Relaxed crystal structures

Li2BaI4 (I422), relaxed in r2SCAN:
{"group": "I422", "cell": {"a": 8.486, "c": 7.288}, "sites": [["Ba", "2a", 0, 0, 0], ["Li", "4c", 0, 0.5, 0], ["I", "8j", 0.1738, 0.6738, 0.25]]}

Rb2BaI4 (I-42d), relaxed in r2SCAN:
{"group": "I-42d", "cell": {"a": 10.736, "c": 10.93}, "sites": [["Ba", "4a", 0, 0, 0], ["Rb", "8d", 0.6155, 0.25, 0.125], ["I", "16e", 0.0685, 0.8176, 0.2949]]}

BaMg2Sb2 (P-3m1), relaxed in SCAN:
{"group": "P-3m1", "cell": {"a": 4.78, "c": 8.174}, "sites": [["Ba", "1a", 0, 0, 0], ["Mg", "2d", "1/3", "2/3", 0.6235], ["Sb", "2d", "1/3", "2/3", 0.2697]]}

Cs3BaI5 (Cm), relaxed in r2SCAN:
{"group": "Cm", "cell": {"a": 18.826, "b": 5.913, "c": 9.098, "beta": 108.73}, "sites": [["Cs", "2a", 0, 0, 0], ["Cs", "2a", 0.2115, 0, 0.8237], ["Cs", "2a", 0.5892, 0, 0.4486], ["Ba", "2a", 0.8108, 0, 0.3397], ["I", "2a", 0.2046, 0, 0.3674], ["I", "2a", 0.3861, 0, 0.1791], ["I", "2a", 0.64, 0, 0.0138], ["I", "2a", 0.8037, 0, 0.7131], ["I", "2a", 0.9987, 0, 0.5675]]}

Cs2BaBr4 (I-42d), relaxed in r2SCAN:
{"group": "I-42d", "cell": {"a": 10.238, "c": 10.635}, "sites": [["Ba", "4a", 0, 0, 0], ["Cs", "8d", 0.6096, 0.25, 0.125], ["Br", "16e", 0.07, 0.8135, 0.2852]]}

Cs2BaI4 (C2), relaxed in r2SCAN:
{"group": "C2", "cell": {"a": 15.052, "b": 10.738, "c": 11.327, "beta": 129.88}, "sites": [["Cs", "2a", 0, 0, 0], ["Cs", "2b", 0, 0.2338, 0.5], ["Cs", "4c", 0.2391, 0.858, 0.5852], ["Ba", "4c", 0.1577, 0.6193, 0.9311], ["I", "4c", 0.0792, 0.3025, 0.8871], ["I", "4c", 0.0921, 0.9275, 0.764], ["I", "4c", 0.1448, 0.6721, 0.2286], ["I", "4c", 0.1851, 0.5382, 0.6605]]}
